Relaxed structures: Fm-3m Ni(111) on Fm-3m Al(111)

4 cells of Ni(111) on 3 of Al(111), with [1-10] along [1-21]; the film is strained by −0.7% and −0.7% in the plane and +0.8% along its normal. The learned potential PET-MAD placed the film on the substrate, for up to three pairs of terminations. DFT then relaxed up to 6 Å on each side of the interface, with the rest of the substrate held and the rest of the film rigid, and the same atoms of each slab alone.

The strained slab of Fm-3m Ni(111) alone (Ni24), relaxed in r2SCAN+rVV10:
24
Lattice="0 4.8717 0 -4.219 -2.4359 0 0 0 24" pbc="T T F"
Ni -3.525 -1.241 6.991
Ni -1.415 -0.023 6.991
Ni -3.525 1.195 6.991
Ni -1.415 2.413 6.991
Ni -2.823 -0.025 8.979
Ni -0.714 1.192 8.979
Ni -2.823 2.41 8.979
Ni -0.714 3.628 8.979
Ni -2.115 1.2 10.987
Ni -0.006 2.418 10.987
Ni -2.115 3.636 10.987
Ni -0.006 4.854 10.987
Ni -3.521 -1.234 13.009
Ni -1.411 -0.016 13.009
Ni -3.521 1.202 13.009
Ni -1.411 2.42 13.009
Ni -2.818 -0.016 15.027
Ni -0.708 1.202 15.027
Ni -2.818 2.42 15.027
Ni -0.708 3.638 15.027
Ni -2.114 1.202 17.045
Ni -0.005 2.42 17.045
Ni -2.114 3.638 17.045
Ni -0.005 4.856 17.045
